Relaxed structures from a DFT study of Na on Ga's site in GaN (P63mc)

They can include metastable forms and reference structures, such as a clean host or a free molecule. Learned potentials proposed many of the starting structures, and made any amorphous part.

A periodic cell (Ga77N78Na, net moment 2 μB), relaxed in HSE06:
156
Lattice="11.1438 -2.7574 5.1846 -1.592 -8.2721 10.3692 6.3679 -5.5148 -10.3692" pbc="T T T"
N 7.962 -6.443 -8.405
Ga 6.366 -7.352 -7.764
N 9.547 -7.358 -5.822
N 12.707 -7.357 -5.829
N 6.365 -7.349 -5.82
N 4.756 -4.611 -5.792
Ga 6.375 -9.187 -5.191
Ga 4.77 -6.44 -5.171
Ga 7.958 -6.437 -5.173
Ga 11.123 -6.429 -5.181
N 6.384 -9.186 -3.254
N 9.555 -9.191 -3.231
N 12.735 -9.191 -3.232
N 15.914 -9.2 -3.222
N 4.775 -6.444 -3.221
N 7.962 -6.437 -3.224
N 11.143 -6.435 -3.231
N 3.181 -3.68 -3.224
N 6.366 -3.68 -3.24
Ga 4.776 -10.06 -2.583
Ga 7.959 -10.105 -2.597
Ga 11.143 -10.11 -2.593
Ga 14.321 -10.113 -2.586
Ga 6.371 -7.357 -2.582
Ga 9.551 -7.353 -2.589
Ga 12.733 -7.354 -2.586
Ga 15.932 -7.349 -2.569
Ga 4.78 -4.601 -2.599
Ga 7.957 -4.595 -2.602
N 4.776 -9.914 -0.714
N 7.963 -10.104 -0.641
N 11.144 -10.107 -0.639
N 14.324 -10.111 -0.64
N 12.733 -7.353 -0.635
N 3.16 -7.317 -0.635
N 6.392 -7.321 -0.635
N 9.557 -7.348 -0.637
N 4.784 -4.598 -0.643
N 7.965 -4.586 -0.646
N 11.148 -4.599 -0.646
N 3.203 -1.86 -0.642
Na 4.776 -11.996 -0.077
Ga 8.034 -11.91 0.03
Ga 11.164 -11.941 0.002
Ga 14.326 -11.946 -0.007
Ga 3.203 -9.172 -0.008
Ga 6.351 -9.174 -0.006
Ga 9.553 -9.182 0.001
Ga 12.736 -9.189 0.003
Ga 4.779 -6.44 -0.01
Ga 7.968 -6.421 -0.001
Ga 11.146 -6.435 0
Ga 14.325 -6.438 0.007
Ga 3.195 -3.699 -0.002
Ga 6.371 -3.678 -0.008
Ga 1.61 -1.003 0.035
N 14.311 -11.942 1.931
N 4.777 -6.434 1.949
N 9.551 -3.692 1.932
N 9.548 -14.704 1.951
N 7.963 -11.949 1.963
N 11.142 -11.947 1.955
N 3.184 -9.19 1.953
N 6.368 -9.192 1.954
N 9.549 -9.191 1.955
N 12.731 -9.189 1.954
N 1.588 -6.431 1.958
N 7.961 -6.434 1.954
N 11.142 -6.434 1.956
N 3.187 -3.679 1.95
N 6.369 -3.675 1.95
N 4.775 -11.971 2.124
Ga 6.355 -12.863 2.616
Ga 9.554 -12.867 2.6
Ga 12.738 -12.862 2.589
Ga 4.776 -10.137 2.586
Ga 7.951 -10.105 2.596
Ga 11.141 -10.107 2.592
Ga 14.322 -10.112 2.601
Ga 3.187 -7.358 2.582
Ga 6.365 -7.361 2.585
Ga 9.548 -7.354 2.59
Ga 12.734 -7.354 2.594
Ga 1.594 -4.593 2.586
Ga 4.777 -4.601 2.587
Ga 7.955 -4.602 2.583
Ga 11.143 -4.598 2.581
Ga 3.188 -1.843 2.598
Ga 6.361 -1.838 2.584
N 14.043 -15.789 4.434
N 12.735 -12.86 4.544
N 1.597 -10.115 4.545
N 11.138 -10.104 4.547
N 3.186 -7.353 4.539
N 6.363 -7.358 4.543
N 9.549 -7.354 4.546
N 12.729 -7.342 4.548
N 1.596 -4.591 4.535
N 4.773 -4.598 4.542
N 7.938 -4.618 4.541
N 11.141 -4.592 4.544
N 6.389 -12.88 4.578
N 9.556 -12.865 4.552
N 4.774 -10.099 4.564
N 7.958 -10.111 4.551
Ga 12.662 -14.668 5.213
Ga 4.774 -11.952 5.158
Ga 7.962 -11.947 5.194
Ga 11.145 -11.938 5.186
Ga 3.187 -9.19 5.182
Ga 6.361 -9.196 5.186
Ga 9.546 -9.194 5.185
Ga 12.726 -9.181 5.188
Ga 7.948 -6.456 5.185
Ga 1.604 -6.427 5.162
Ga 4.775 -6.437 5.177
Ga 11.138 -6.444 5.187
Ga 9.531 -3.756 5.219
Ga 3.184 -3.679 5.185
Ga 6.356 -3.68 5.185
N 12.731 -14.708 7.145
N 7.965 -11.945 7.148
N 11.147 -11.947 7.141
N 3.18 -9.188 7.141
N 6.37 -9.192 7.143
N 9.552 -9.19 7.14
N 1.608 -6.425 7.115
N 4.778 -6.432 7.132
N 7.959 -6.436 7.137
N 11.142 -6.431 7.138
Ga 0.024 -7.361 7.687
Ga 9.555 -12.869 7.771
Ga 12.747 -12.864 7.776
Ga 1.596 -10.117 7.77
Ga 4.774 -10.117 7.763
Ga 7.962 -10.108 7.778
Ga 11.144 -10.109 7.777
Ga 3.191 -7.351 7.769
Ga 6.366 -7.353 7.769
Ga 9.552 -7.353 7.777
N 0.285 -7.519 9.62
N 4.775 -10.113 9.721
N 7.965 -10.104 9.738
N 11.144 -10.109 9.737
N 3.213 -7.355 9.726
N 6.371 -7.35 9.718
N 9.555 -7.351 9.731
Ga 7.964 -11.953 10.346
Ga 11.148 -11.959 10.348
Ga 6.359 -9.185 10.346
Ga 3.193 -9.194 10.367
Ga 9.555 -9.183 10.368
N 11.144 -11.965 12.302
N 6.35 -9.182 12.298
N 9.552 -9.187 12.351
Ga 7.936 -10.118 12.871

A periodic cell (Ga77N78Na, charge +1, net moment 3 μB), relaxed in HSE06:
156
Lattice="11.1438 -2.7574 5.1846 -1.592 -8.2721 10.3692 6.3679 -5.5148 -10.3692" pbc="T T T"
N 7.96 -6.453 -8.434
Ga 6.367 -7.359 -7.786
N 4.503 -4.75 -5.924
N 6.366 -7.353 -5.825
N 9.571 -7.376 -5.829
N 12.736 -7.357 -5.831
Ga 6.364 -9.203 -5.182
Ga 4.757 -6.514 -5.155
Ga 7.977 -6.517 -5.154
Ga 11.153 -6.439 -5.187
N 15.919 -9.209 -3.251
N 6.367 -9.19 -3.229
N 9.555 -9.193 -3.234
N 12.737 -9.192 -3.234
N 4.773 -6.44 -3.225
N 7.961 -6.44 -3.224
N 11.139 -6.433 -3.235
N 3.176 -3.676 -3.224
N 6.367 -3.678 -3.098
Ga 15.887 -7.372 -2.677
Ga 4.777 -10.111 -2.59
Ga 7.963 -10.107 -2.598
Ga 11.145 -10.112 -2.594
Ga 14.322 -10.118 -2.599
Ga 6.366 -7.353 -2.584
Ga 9.555 -7.358 -2.588
Ga 12.726 -7.355 -2.601
Ga 4.778 -4.594 -2.585
Ga 7.956 -4.594 -2.584
N 6.369 -12.868 -0.628
N 4.78 -10.11 -0.628
N 7.965 -10.107 -0.647
N 11.141 -10.114 -0.641
N 14.308 -10.134 -0.643
N 3.182 -7.351 -0.64
N 9.545 -7.357 -0.639
N 12.705 -7.359 -0.646
N 6.366 -7.348 -0.638
N 4.765 -4.604 -0.626
N 7.971 -4.601 -0.625
N 11.144 -4.596 -0.634
N 3.188 -1.842 -0.636
Ga 14.32 -11.97 0.005
Ga 4.778 -11.948 -0.009
Ga 7.971 -11.942 -0.019
Ga 11.144 -11.95 -0.002
Ga 6.381 -9.184 -0.018
Ga 9.554 -9.193 -0.001
Ga 12.725 -9.198 0
Ga 4.773 -6.435 0.003
Ga 7.959 -6.434 0.003
Ga 11.12 -6.432 0.004
Ga 14.246 -6.407 0.031
Ga 3.183 -3.681 0.003
Ga 6.366 -3.678 -0.017
Ga 9.551 -3.676 0.007
Ga 1.594 -0.932 -0.018
N 7.976 -11.94 1.935
N 3.169 -9.183 1.936
N 6.385 -9.184 1.936
N 6.367 -3.679 1.945
N 9.549 -14.705 1.956
N 14.33 -11.95 1.957
N 4.777 -11.949 1.999
N 11.147 -11.947 1.95
N 9.555 -9.191 1.954
N 12.735 -9.191 1.951
N 1.587 -6.432 1.953
N 4.776 -6.44 1.957
N 7.963 -6.434 1.954
N 11.142 -6.435 1.953
N 3.183 -3.682 1.956
N 9.555 -3.674 1.96
Ga 6.402 -12.887 2.508
Ga 4.777 -10.073 2.509
Ga 9.564 -12.868 2.585
Ga 12.736 -12.868 2.585
Ga 7.967 -10.108 2.585
Ga 11.145 -10.111 2.59
Ga 14.321 -10.112 2.595
Ga 9.552 -7.352 2.592
Ga 12.728 -7.357 2.599
Ga 3.178 -7.343 2.587
Ga 6.373 -7.345 2.586
Ga 1.59 -4.595 2.591
Ga 4.78 -4.597 2.585
Ga 7.958 -4.593 2.582
Ga 11.144 -4.598 2.587
Ga 3.19 -1.848 2.585
Ga 6.367 -1.844 2.583
N 6.641 -13.024 4.447
N 4.777 -9.797 4.448
N 9.583 -12.872 4.542
N 12.741 -12.867 4.537
N 1.589 -10.108 4.546
N 7.965 -10.109 4.545
N 11.147 -10.11 4.545
N 9.554 -7.352 4.546
N 12.734 -7.353 4.548
N 3.172 -7.324 4.543
N 6.381 -7.329 4.542
N 1.589 -4.589 4.546
N 4.784 -4.599 4.541
N 7.961 -4.591 4.538
N 11.146 -4.601 4.539
N 14.332 -15.623 4.556
Na 4.776 -11.949 5.047
Ga 12.727 -14.702 5.163
Ga 8.041 -11.921 5.218
Ga 11.165 -11.943 5.187
Ga 14.323 -11.942 5.166
Ga 9.568 -9.183 5.187
Ga 12.737 -9.188 5.185
Ga 3.121 -9.136 5.216
Ga 6.434 -9.138 5.218
Ga 1.576 -6.419 5.189
Ga 4.78 -6.428 5.185
Ga 7.975 -6.418 5.185
Ga 11.146 -6.435 5.184
Ga 3.195 -3.697 5.184
Ga 6.371 -3.677 5.179
Ga 9.555 -3.685 5.163
N 12.719 -14.698 7.118
N 7.966 -11.947 7.148
N 11.144 -11.947 7.14
N 3.18 -9.187 7.146
N 6.373 -9.189 7.148
N 9.55 -9.193 7.139
N 1.59 -6.433 7.141
N 4.778 -6.435 7.136
N 7.96 -6.437 7.137
N 11.142 -6.436 7.139
Ga 9.556 -12.871 7.784
Ga 12.732 -12.865 7.77
Ga 1.591 -10.11 7.787
Ga 4.776 -10.115 7.786
Ga 7.963 -10.109 7.792
Ga 11.142 -10.108 7.778
Ga 0 -7.352 7.779
Ga 9.551 -7.355 7.777
Ga 3.186 -7.347 7.78
Ga 6.368 -7.349 7.783
N 4.775 -10.1 9.745
N 7.96 -10.11 9.739
N 11.141 -10.108 9.733
N 3.187 -7.353 9.728
N 6.364 -7.359 9.733
N 9.55 -7.356 9.732
Ga 11.13 -11.94 10.374
Ga 3.184 -9.19 10.371
Ga 6.365 -9.195 10.376
Ga 9.549 -9.192 10.375
N 11.146 -11.948 12.326
N 6.37 -9.193 12.329
N 9.553 -9.191 12.329
Ga 7.961 -10.11 12.963

A periodic cell (Ga77N78Na, charge -1, net moment 1 μB), relaxed in HSE06:
156
Lattice="11.1438 -2.7574 5.1846 -1.592 -8.2721 10.3692 6.3679 -5.5148 -10.3692" pbc="T T T"
N 7.965 -6.443 -8.413
Ga 6.376 -7.346 -7.774
N 9.547 -7.36 -5.824
N 12.708 -7.356 -5.829
N 6.366 -7.349 -5.823
N 4.749 -4.613 -5.782
Ga 6.377 -9.186 -5.19
Ga 4.772 -6.442 -5.168
Ga 7.959 -6.436 -5.177
Ga 11.121 -6.43 -5.185
N 6.386 -9.186 -3.254
N 9.557 -9.191 -3.231
N 12.736 -9.191 -3.231
N 15.916 -9.197 -3.224
N 4.777 -6.446 -3.218
N 7.962 -6.438 -3.224
N 11.141 -6.435 -3.232
N 3.182 -3.68 -3.22
N 6.367 -3.679 -3.242
Ga 4.779 -10.074 -2.577
Ga 7.958 -10.114 -2.591
Ga 11.143 -10.112 -2.591
Ga 14.326 -10.111 -2.587
Ga 6.372 -7.363 -2.578
Ga 9.55 -7.356 -2.588
Ga 12.732 -7.354 -2.585
Ga 15.929 -7.347 -2.56
Ga 4.781 -4.601 -2.597
Ga 7.957 -4.595 -2.604
N 6.56 -12.991 -0.717
N 4.766 -9.887 -0.716
N 7.964 -10.112 -0.639
N 11.15 -10.106 -0.637
N 14.326 -10.111 -0.64
N 9.559 -7.353 -0.635
N 12.734 -7.352 -0.635
N 3.155 -7.308 -0.634
N 6.397 -7.323 -0.632
N 4.789 -4.606 -0.641
N 7.969 -4.587 -0.646
N 11.149 -4.6 -0.648
N 3.212 -1.885 -0.634
Na 4.754 -11.965 -0.038
Ga 7.962 -11.971 -0.012
Ga 11.161 -11.946 0.003
Ga 14.332 -11.948 -0.006
Ga 3.201 -9.162 -0.006
Ga 6.352 -9.187 -0.01
Ga 9.545 -9.197 -0.001
Ga 12.737 -9.19 0.004
Ga 4.782 -6.445 -0.009
Ga 7.97 -6.424 -0.001
Ga 11.145 -6.435 0.002
Ga 14.324 -6.434 0.015
Ga 3.198 -3.697 -0.001
Ga 6.372 -3.678 -0.008
Ga 1.628 -0.921 -0.007
N 9.55 -14.706 1.95
N 14.314 -11.941 1.931
N 9.553 -3.691 1.931
N 7.962 -11.952 1.956
N 11.146 -11.946 1.958
N 3.18 -9.184 1.956
N 6.367 -9.192 1.957
N 9.55 -9.192 1.955
N 12.733 -9.189 1.955
N 1.587 -6.43 1.958
N 4.778 -6.436 1.952
N 7.963 -6.434 1.956
N 11.142 -6.436 1.956
N 3.19 -3.684 1.955
N 6.371 -3.677 1.952
N 4.762 -11.958 2.167
Ga 6.351 -12.862 2.597
Ga 9.547 -12.865 2.587
Ga 12.741 -12.862 2.588
Ga 4.773 -10.13 2.598
Ga 7.95 -10.118 2.584
Ga 11.142 -10.108 2.591
Ga 14.324 -10.114 2.604
Ga 3.185 -7.355 2.587
Ga 6.367 -7.363 2.585
Ga 9.551 -7.356 2.591
Ga 12.735 -7.353 2.597
Ga 1.594 -4.593 2.588
Ga 4.779 -4.602 2.589
Ga 7.961 -4.599 2.585
Ga 11.151 -4.594 2.587
Ga 3.182 -1.84 2.587
Ga 6.362 -1.836 2.581
N 14.037 -15.789 4.43
N 9.555 -12.866 4.548
N 12.734 -12.858 4.546
N 1.596 -10.113 4.546
N 7.957 -10.11 4.548
N 11.137 -10.104 4.546
N 3.184 -7.35 4.541
N 6.366 -7.356 4.545
N 9.552 -7.353 4.547
N 12.73 -7.345 4.549
N 1.596 -4.592 4.536
N 4.776 -4.599 4.545
N 7.944 -4.616 4.543
N 11.148 -4.597 4.544
N 6.388 -12.88 4.576
N 4.772 -10.089 4.577
Ga 4.775 -11.951 5.148
Ga 12.663 -14.666 5.213
Ga 7.96 -11.948 5.188
Ga 11.142 -11.939 5.183
Ga 3.183 -9.186 5.193
Ga 6.364 -9.194 5.189
Ga 9.545 -9.193 5.182
Ga 12.723 -9.177 5.189
Ga 7.953 -6.453 5.185
Ga 1.598 -6.429 5.177
Ga 4.774 -6.438 5.182
Ga 11.146 -6.433 5.185
Ga 9.548 -3.753 5.212
Ga 3.184 -3.68 5.185
Ga 6.361 -3.68 5.185
N 12.727 -14.705 7.147
N 7.965 -11.944 7.145
N 11.145 -11.947 7.138
N 3.178 -9.187 7.147
N 6.372 -9.191 7.146
N 9.552 -9.189 7.137
N 1.608 -6.425 7.114
N 4.779 -6.433 7.134
N 7.961 -6.435 7.137
N 11.143 -6.431 7.138
Ga 9.555 -12.868 7.772
Ga 12.746 -12.862 7.779
Ga 1.588 -10.111 7.789
Ga 4.771 -10.116 7.766
Ga 7.963 -10.107 7.78
Ga 11.144 -10.109 7.778
Ga 0.034 -7.371 7.79
Ga 6.367 -7.352 7.773
Ga 9.555 -7.352 7.777
Ga 3.182 -7.348 7.787
N 4.781 -10.115 9.723
N 7.969 -10.105 9.736
N 11.146 -10.11 9.73
N 3.233 -7.35 9.734
N 9.56 -7.352 9.729
N 6.381 -7.35 9.721
Ga 7.967 -11.953 10.348
Ga 6.363 -9.186 10.347
Ga 11.148 -11.953 10.362
Ga 3.184 -9.19 10.357
Ga 9.563 -9.185 10.381
N 11.143 -11.968 12.299
N 6.354 -9.183 12.3
N 9.559 -9.188 12.342
Ga 7.953 -10.113 12.873

A periodic cell (Ga77N78Na, net moment 2 μB), relaxed in HSE06:
156
Lattice="11.1438 -2.7574 5.1846 -1.592 -8.2721 10.3692 6.3679 -5.5148 -10.3692" pbc="T T T"
N 7.958 -6.454 -8.439
Ga 6.359 -7.355 -7.784
N 4.602 -4.694 -5.903
N 6.36 -7.356 -5.828
N 9.568 -7.376 -5.828
N 12.735 -7.358 -5.833
Ga 6.355 -9.192 -5.186
Ga 7.963 -6.516 -5.158
Ga 4.747 -6.426 -5.196
Ga 11.151 -6.443 -5.185
N 15.919 -9.21 -3.258
N 6.365 -9.19 -3.231
N 9.554 -9.194 -3.235
N 12.736 -9.192 -3.234
N 4.771 -6.436 -3.235
N 7.959 -6.438 -3.226
N 11.138 -6.435 -3.235
N 3.178 -3.68 -3.234
N 6.383 -3.668 -3.062
Ga 4.775 -10.111 -2.594
Ga 7.96 -10.106 -2.601
Ga 11.146 -10.11 -2.593
Ga 14.329 -10.111 -2.588
Ga 9.551 -7.355 -2.589
Ga 12.733 -7.353 -2.59
Ga 15.875 -7.378 -2.587
Ga 6.356 -7.345 -2.596
Ga 4.794 -4.584 -2.601
Ga 7.947 -4.588 -2.571
N 6.367 -12.869 -0.633
N 4.778 -10.112 -0.633
N 7.962 -10.108 -0.649
N 11.138 -10.115 -0.641
N 14.307 -10.147 -0.64
N 3.179 -7.352 -0.646
N 9.539 -7.359 -0.638
N 12.691 -7.354 -0.642
N 6.363 -7.349 -0.642
N 4.76 -4.606 -0.623
N 7.977 -4.607 -0.609
N 11.141 -4.597 -0.634
N 3.187 -1.843 -0.642
Ga 4.772 -11.952 -0.003
Ga 14.32 -11.961 0.002
Ga 7.967 -11.943 -0.022
Ga 11.144 -11.95 -0.004
Ga 6.376 -9.184 -0.022
Ga 9.554 -9.193 -0.004
Ga 12.735 -9.192 -0.011
Ga 14.317 -6.462 -0.01
Ga 4.769 -6.433 -0.003
Ga 7.956 -6.437 0.004
Ga 11.126 -6.438 0.001
Ga 3.183 -3.683 -0.002
Ga 6.364 -3.68 -0.03
Ga 9.552 -3.679 0.01
Ga 1.593 -0.934 -0.022
N 7.974 -11.942 1.932
N 11.145 -11.949 1.949
N 3.168 -9.184 1.93
N 6.382 -9.184 1.932
N 12.733 -9.192 1.948
N 6.365 -3.679 1.942
N 9.544 -14.705 1.959
N 4.772 -11.952 1.981
N 14.328 -11.953 1.957
N 9.552 -9.193 1.953
N 1.586 -6.433 1.951
N 4.773 -6.442 1.956
N 7.96 -6.438 1.958
N 11.138 -6.437 1.954
N 3.179 -3.682 1.955
N 9.555 -3.674 1.961
Ga 6.387 -12.885 2.502
Ga 4.772 -10.087 2.502
Ga 9.559 -12.868 2.585
Ga 12.736 -12.868 2.585
Ga 7.963 -10.11 2.582
Ga 11.147 -10.11 2.586
Ga 14.329 -10.105 2.582
Ga 9.551 -7.353 2.592
Ga 12.738 -7.353 2.585
Ga 3.177 -7.349 2.585
Ga 6.37 -7.349 2.585
Ga 1.587 -4.596 2.59
Ga 4.778 -4.597 2.581
Ga 7.955 -4.593 2.58
Ga 11.144 -4.6 2.586
Ga 3.183 -1.847 2.586
Ga 6.365 -1.845 2.581
N 6.654 -13.029 4.434
N 4.78 -9.782 4.434
N 14.33 -15.623 4.548
N 9.581 -12.873 4.541
N 12.738 -12.868 4.535
N 1.586 -10.114 4.542
N 7.963 -10.11 4.545
N 11.145 -10.111 4.543
N 9.551 -7.353 4.547
N 12.731 -7.354 4.543
N 3.17 -7.327 4.543
N 6.379 -7.329 4.542
N 1.585 -4.591 4.546
N 4.781 -4.6 4.54
N 7.96 -4.59 4.535
N 11.143 -4.601 4.536
Na 4.815 -11.926 5.106
Ga 12.73 -14.706 5.172
Ga 8.041 -11.923 5.222
Ga 11.166 -11.945 5.187
Ga 14.321 -11.943 5.162
Ga 9.567 -9.184 5.187
Ga 12.737 -9.188 5.179
Ga 3.116 -9.148 5.211
Ga 6.433 -9.137 5.222
Ga 1.573 -6.421 5.187
Ga 4.775 -6.429 5.184
Ga 7.973 -6.414 5.186
Ga 11.146 -6.435 5.182
Ga 3.19 -3.697 5.183
Ga 6.371 -3.676 5.182
Ga 9.554 -3.68 5.172
N 12.718 -14.698 7.111
N 11.143 -11.948 7.139
N 3.182 -9.189 7.143
N 9.55 -9.194 7.139
N 1.589 -6.434 7.14
N 4.776 -6.435 7.136
N 7.958 -6.436 7.136
N 11.14 -6.438 7.137
N 7.968 -11.948 7.15
N 6.373 -9.187 7.15
Ga 9.556 -12.874 7.785
Ga 12.733 -12.875 7.772
Ga 1.593 -10.124 7.774
Ga 4.777 -10.127 7.799
Ga 7.961 -10.111 7.793
Ga 11.142 -10.111 7.778
Ga -0.001 -7.356 7.776
Ga 3.185 -7.352 7.777
Ga 9.549 -7.354 7.777
Ga 6.368 -7.348 7.786
N 7.958 -10.112 9.741
N 11.139 -10.113 9.732
N 3.184 -7.353 9.727
N 6.362 -7.362 9.734
N 9.548 -7.361 9.73
N 4.773 -10.092 9.761
Ga 11.137 -11.955 10.37
Ga 3.18 -9.19 10.373
Ga 6.364 -9.194 10.38
Ga 9.548 -9.195 10.372
N 11.145 -11.95 12.324
N 6.369 -9.193 12.332
N 9.553 -9.192 12.326
Ga 7.961 -10.11 12.963

A periodic cell (Ga77N78Na, charge -1, net moment 1 μB), relaxed in HSE06:
156
Lattice="11.1438 -2.7574 5.1846 -1.592 -8.2721 10.3692 6.3679 -5.5148 -10.3692" pbc="T T T"
N 7.96 -6.443 -8.409
Ga 6.354 -7.347 -7.777
N 6.362 -7.35 -5.826
N 9.539 -7.359 -5.823
N 12.689 -7.354 -5.824
N 4.753 -4.613 -5.796
Ga 6.371 -9.187 -5.194
Ga 4.767 -6.44 -5.177
Ga 7.954 -6.441 -5.174
Ga 11.127 -6.435 -5.184
N 6.385 -9.185 -3.257
N 9.554 -9.192 -3.232
N 12.733 -9.193 -3.237
N 15.911 -9.201 -3.233
N 4.773 -6.445 -3.223
N 7.96 -6.438 -3.224
N 11.138 -6.436 -3.23
N 3.179 -3.681 -3.227
N 6.365 -3.68 -3.245
Ga 4.776 -10.074 -2.58
Ga 7.956 -10.105 -2.599
Ga 11.146 -10.11 -2.597
Ga 14.327 -10.111 -2.6
Ga 6.369 -7.359 -2.582
Ga 9.55 -7.353 -2.591
Ga 12.74 -7.352 -2.6
Ga 15.934 -7.349 -2.591
Ga 4.779 -4.602 -2.603
Ga 7.956 -4.594 -2.604
N 4.789 -9.885 -0.719
N 7.965 -10.101 -0.641
N 11.144 -10.109 -0.641
N 14.322 -10.113 -0.645
N 12.732 -7.354 -0.641
N 3.158 -7.316 -0.635
N 6.398 -7.308 -0.636
N 9.557 -7.347 -0.637
N 4.782 -4.596 -0.645
N 7.967 -4.58 -0.65
N 11.146 -4.599 -0.649
N 3.199 -1.86 -0.642
Na 4.799 -11.963 -0.042
Ga 8.033 -11.91 0.03
Ga 11.165 -11.944 0.003
Ga 14.326 -11.947 -0.009
Ga 3.203 -9.184 -0.015
Ga 6.353 -9.162 -0.007
Ga 9.554 -9.181 0
Ga 12.737 -9.19 -0.002
Ga 4.777 -6.441 -0.012
Ga 7.971 -6.412 0.001
Ga 11.147 -6.433 -0.002
Ga 14.325 -6.44 0
Ga 3.191 -3.699 -0.004
Ga 6.372 -3.677 -0.005
Ga 1.593 -1.002 0.027
N 14.312 -11.943 1.928
N 4.776 -6.434 1.948
N 3.186 -3.68 1.949
N 9.552 -3.694 1.926
N 9.547 -14.706 1.95
N 7.966 -11.949 1.963
N 11.143 -11.948 1.953
N 3.185 -9.19 1.951
N 6.371 -9.187 1.956
N 9.55 -9.193 1.954
N 12.732 -9.19 1.952
N 1.587 -6.432 1.956
N 7.961 -6.433 1.954
N 11.142 -6.437 1.953
N 6.369 -3.676 1.95
N 4.787 -11.96 2.164
Ga 6.357 -12.864 2.621
Ga 9.556 -12.87 2.599
Ga 12.741 -12.872 2.592
Ga 4.778 -10.132 2.593
Ga 7.951 -10.106 2.595
Ga 11.143 -10.111 2.592
Ga 14.323 -10.117 2.602
Ga 3.186 -7.361 2.58
Ga 6.368 -7.357 2.587
Ga 9.548 -7.353 2.59
Ga 12.732 -7.355 2.593
Ga 1.591 -4.593 2.584
Ga 4.779 -4.599 2.588
Ga 7.963 -4.595 2.597
Ga 11.135 -4.594 2.584
Ga 3.185 -1.842 2.596
Ga 6.37 -1.836 2.597
N 14.137 -15.747 4.463
N 12.736 -12.869 4.543
N 1.595 -10.116 4.54
N 11.138 -10.112 4.546
N 3.182 -7.353 4.538
N 6.359 -7.366 4.545
N 9.546 -7.362 4.545
N 12.725 -7.344 4.548
N 1.593 -4.592 4.534
N 4.769 -4.601 4.542
N 7.931 -4.643 4.545
N 11.134 -4.6 4.541
N 6.392 -12.884 4.584
N 9.554 -12.867 4.55
N 4.771 -10.094 4.573
N 7.956 -10.113 4.55
Ga 4.772 -11.954 5.144
Ga 12.734 -14.729 5.169
Ga 7.965 -11.951 5.195
Ga 11.155 -11.955 5.182
Ga 3.182 -9.191 5.182
Ga 6.36 -9.197 5.188
Ga 9.548 -9.198 5.183
Ga 12.724 -9.183 5.185
Ga 7.946 -6.454 5.183
Ga 1.599 -6.428 5.161
Ga 4.775 -6.437 5.175
Ga 11.129 -6.436 5.182
Ga 3.184 -3.679 5.182
Ga 6.367 -3.676 5.173
Ga 9.514 -3.677 5.174
N 12.731 -14.711 7.136
N 7.965 -11.945 7.146
N 11.146 -11.949 7.138
N 3.176 -9.189 7.141
N 6.369 -9.194 7.143
N 9.552 -9.192 7.137
N 1.605 -6.426 7.114
N 4.776 -6.434 7.132
N 7.957 -6.442 7.138
N 11.14 -6.433 7.136
Ga 0.007 -7.358 7.687
Ga 9.555 -12.87 7.77
Ga 12.748 -12.877 7.762
Ga 1.59 -10.117 7.77
Ga 4.772 -10.119 7.763
Ga 7.962 -10.109 7.779
Ga 11.143 -10.113 7.775
Ga 3.187 -7.352 7.769
Ga 6.366 -7.355 7.77
Ga 9.55 -7.355 7.775
N 0.291 -7.52 9.615
N 4.774 -10.113 9.719
N 7.964 -10.104 9.73
N 11.141 -10.11 9.733
N 3.212 -7.355 9.726
N 6.37 -7.353 9.718
N 9.554 -7.353 9.727
Ga 11.147 -11.96 10.346
Ga 7.964 -11.946 10.357
Ga 3.191 -9.196 10.368
Ga 6.363 -9.19 10.358
Ga 9.548 -9.186 10.379
N 11.143 -11.965 12.299
N 6.351 -9.183 12.295
N 9.547 -9.188 12.34
Ga 7.927 -10.127 12.971
